Relaxed structures: Pm-3m TmTl(100) on Pnnm InS(100)

9 cells of TmTl(100) on 3 of InS(100), with [010] along [01-1]; the film is strained by +3.2% and −0.6% in the plane and −2.3% along its normal. The learned potential PET-MAD placed the film on the substrate, for up to three pairs of terminations. DFT then relaxed up to 6 Å on each side of the interface, with the rest of the substrate held and the rest of the film rigid, and the same atoms of each slab alone.

The interface (60 In, 60 S, 36 Tl and 36 Tm atoms), relaxed in r2SCAN+rVV10:
192
Lattice="3.9544 10.6999 0 -11.8632 0 0 0 0 51.84" pbc="T T F"
S -7.904 6.6 6.782
S -3.95 6.6 6.782
S 0.004 6.6 6.782
In -5.927 6.918 8.116
In -1.973 6.918 8.116
In 1.982 6.918 8.116
S -5.928 9.19 9.267
S -1.973 9.19 9.267
S 1.981 9.19 9.267
In -9.892 4.712 9.981
In -5.937 4.712 9.981
In -1.983 4.712 9.981
In -7.905 9.355 10.824
In -3.951 9.355 10.824
In 0.004 9.355 10.824
S -7.915 3.404 10.986
S -3.96 3.404 10.986
S -0.006 3.404 10.986
S -7.904 6.921 11.643
S -3.949 6.921 11.643
S 0.005 6.921 11.643
In -7.91 1.146 12.121
In -3.955 1.146 12.121
In -0.001 1.146 12.121
In -5.926 6.64 13.254
In -1.972 6.64 13.254
In 1.982 6.64 13.254
S -9.886 1.636 13.683
S -5.932 1.636 13.683
S -1.977 1.636 13.683
S -5.932 9.064 13.853
S -1.977 9.064 13.853
S 1.977 9.064 13.853
In -9.886 4.075 14.328
In -5.932 4.075 14.328
In -1.977 4.075 14.328
In -7.909 9.425 15.452
In -3.954 9.425 15.452
In 0 9.425 15.452
S -7.909 3.714 15.927
S -3.954 3.714 15.927
S 0 3.714 15.927
S -7.909 6.986 16.096
S -3.954 6.986 16.096
S 0 6.986 16.096
In -7.909 1.275 16.572
In -3.954 1.275 16.572
In 0 1.275 16.572
In -5.932 6.625 17.696
In -1.977 6.625 17.696
In 1.977 6.625 17.696
S -9.886 1.636 18.171
S -5.932 1.636 18.171
S -1.977 1.636 18.171
S -5.932 9.064 18.34
S -1.977 9.064 18.34
S 1.977 9.064 18.34
In -9.886 4.075 18.816
In -5.932 4.075 18.816
In -1.977 4.075 18.816
In -7.909 9.425 19.939
In -3.954 9.425 19.939
In 0 9.425 19.939
S -7.909 3.714 20.415
S -3.954 3.714 20.415
S 0 3.714 20.415
S -7.909 6.986 20.584
S -3.954 6.986 20.584
S 0 6.986 20.584
In -7.909 1.275 21.06
In -3.954 1.275 21.06
In 0 1.275 21.06
In -5.932 6.625 22.183
In -1.977 6.625 22.183
In 1.977 6.625 22.183
S -9.886 1.636 22.659
S -5.932 1.636 22.659
S -1.977 1.636 22.659
S -5.932 9.064 22.828
S -1.977 9.064 22.828
S 1.977 9.064 22.828
In -9.886 4.075 23.303
In -5.932 4.075 23.303
In -1.977 4.075 23.303
In -7.909 9.425 24.427
In -3.954 9.425 24.427
In 0 9.425 24.427
S -7.915 3.734 24.898
S -3.947 3.744 24.905
S -0.001 3.706 24.889
S -4.036 6.998 25.015
S -8.023 6.99 25.156
S 0.01 7.039 25.155
In -4.064 1.316 25.478
In 0.092 1.258 25.51
In -7.898 1.328 25.604
In -5.968 6.613 26.641
In -2.082 6.595 26.638
In 1.904 6.328 26.795
S -1.965 1.409 27.027
S -5.928 1.798 27.245
S -9.887 1.647 27.273
S -6.286 8.913 27.525
S -2.102 9.063 27.461
In -1.318 4.07 27.842
In -5.581 4.219 28.079
S 1.804 8.396 28.425
In -10.104 4.021 28.606
In -4.328 10.189 28.721
In 0.097 10.592 28.709
In -0.304 1.494 29.252
S -3.493 3.701 29.587
In -7.622 8.989 29.747
In -1.714 8.15 29.819
S -7.274 4.631 29.982
S -0.504 5.702 30.218
In -4.437 7.578 30.451
Tm 1.375 7.544 30.825
S -6.207 0.767 31.241
S -9.79 1.674 31.276
Tm -3.798 1.845 31.428
Tm -2.769 5.351 31.55
S 1.233 10.112 31.549
Tm 0.668 3.83 31.622
Tm -6.853 6.511 31.783
Tm -7.52 2.985 31.949
Tm -4.572 10.253 31.937
Tm -0.284 0.359 32.118
Tm -1.183 9.315 32.505
Tl -5.079 4.284 33.519
Tl -9.101 5.363 33.476
Tl -1.639 3.022 33.571
Tl -3.836 7.675 33.644
Tl -0.245 6.638 33.742
Tl -7.075 8.925 33.942
Tl -6.339 0.884 34.336
Tl -9.831 1.908 34.251
Tl 1.13 10.325 34.398
Tm 2.357 7.717 35.545
Tm -2.615 5.488 35.555
Tm -6.083 6.561 35.645
Tm -3.912 2.177 35.7
Tm -7.483 3.378 35.686
Tm 0.736 4.328 35.693
Tm -4.737 10.126 35.711
Tm -0.396 0.798 35.752
Tm -1.283 8.996 35.853
Tl -6.315 0.785 37.605
Tl -9.83 1.974 37.605
Tl -1.482 3.162 37.605
Tl -4.997 4.351 37.605
Tl -8.512 5.54 37.605
Tl -0.164 6.729 37.605
Tl -3.679 7.918 37.605
Tl -7.194 9.107 37.605
Tl 1.154 10.296 37.605
Tm -0.384 0.785 39.417
Tm -3.899 1.974 39.417
Tm -7.414 3.162 39.417
Tm 0.935 4.351 39.417
Tm -2.581 5.54 39.417
Tm -6.095 6.729 39.417
Tm 2.253 7.918 39.417
Tm -1.262 9.107 39.417
Tm -4.777 10.296 39.417
Tl -6.31 0.788 41.339
Tl -9.825 1.977 41.339
Tl -1.477 3.166 41.339
Tl -4.992 4.355 41.339
Tl -8.507 5.544 41.339
Tl -0.159 6.732 41.339
Tl -3.674 7.921 41.339
Tl -7.189 9.11 41.339
Tl 1.16 10.299 41.339
Tm -0.385 0.785 43.174
Tm -3.9 1.974 43.174
Tm -7.415 3.162 43.174
Tm 0.933 4.351 43.174
Tm -2.582 5.54 43.174
Tm -6.097 6.729 43.174
Tm 2.251 7.918 43.174
Tm -1.264 9.107 43.174
Tm -4.779 10.296 43.174
Tl -6.314 0.782 44.891
Tl -9.829 1.971 44.891
Tl -1.481 3.16 44.891
Tl -4.996 4.348 44.891
Tl -8.511 5.537 44.891
Tl -0.163 6.726 44.891
Tl -3.678 7.915 44.891
Tl -7.193 9.104 44.891
Tl 1.155 10.293 44.891

The strained slab of Pm-3m TmTl(100) alone (36 Tl and 36 Tm atoms), relaxed in r2SCAN+rVV10:
72
Lattice="3.9544 10.6999 0 -11.8632 0 0 0 0 25.92" pbc="T T F"
Tm -0.422 0.743 6.757
Tm -3.937 1.933 6.757
Tm -7.451 3.122 6.758
Tm 0.896 4.308 6.757
Tm -2.621 5.495 6.757
Tm -6.135 6.683 6.757
Tm 2.213 7.873 6.756
Tm -1.302 9.064 6.756
Tm -4.815 10.254 6.756
Tl -6.353 0.743 8.399
Tl -9.867 1.931 8.398
Tl -1.52 3.12 8.401
Tl -5.036 4.308 8.405
Tl -8.551 5.498 8.402
Tl -0.203 6.686 8.398
Tl -3.718 7.875 8.396
Tl -7.232 9.063 8.396
Tl 1.116 10.253 8.397
Tm -0.421 0.741 10.299
Tm -3.936 1.93 10.3
Tm -7.453 3.119 10.3
Tm 0.896 4.309 10.3
Tm -2.618 5.499 10.299
Tm -6.134 6.688 10.299
Tm 2.214 7.876 10.299
Tm -1.301 9.064 10.298
Tm -4.816 10.253 10.298
Tl -6.353 0.742 12.133
Tl -9.868 1.931 12.133
Tl -1.52 3.12 12.133
Tl -5.035 4.309 12.133
Tl -8.55 5.498 12.133
Tl -0.202 6.687 12.133
Tl -3.717 7.875 12.133
Tl -7.232 9.064 12.133
Tl 1.116 10.253 12.133
Tm -0.422 0.742 13.944
Tm -3.937 1.931 13.944
Tm -7.452 3.12 13.944
Tm 0.897 4.309 13.944
Tm -2.619 5.498 13.944
Tm -6.134 6.687 13.944
Tm 2.215 7.875 13.944
Tm -1.3 9.064 13.944
Tm -4.815 10.253 13.944
Tl -6.348 0.746 15.866
Tl -9.863 1.935 15.866
Tl -1.515 3.123 15.866
Tl -5.03 4.312 15.866
Tl -8.545 5.501 15.866
Tl -0.197 6.69 15.866
Tl -3.712 7.879 15.866
Tl -7.227 9.068 15.866
Tl 1.121 10.257 15.866
Tm -0.423 0.742 17.701
Tm -3.938 1.931 17.701
Tm -7.453 3.12 17.701
Tm 0.895 4.309 17.701
Tm -2.62 5.498 17.701
Tm -6.135 6.687 17.701
Tm 2.213 7.875 17.701
Tm -1.302 9.064 17.701
Tm -4.817 10.253 17.701
Tl -6.352 0.739 19.419
Tl -9.867 1.928 19.419
Tl -1.519 3.117 19.419
Tl -5.034 4.306 19.419
Tl -8.549 5.495 19.419
Tl -0.201 6.684 19.419
Tl -3.716 7.873 19.419
Tl -7.231 9.062 19.419
Tl 1.117 10.25 19.419
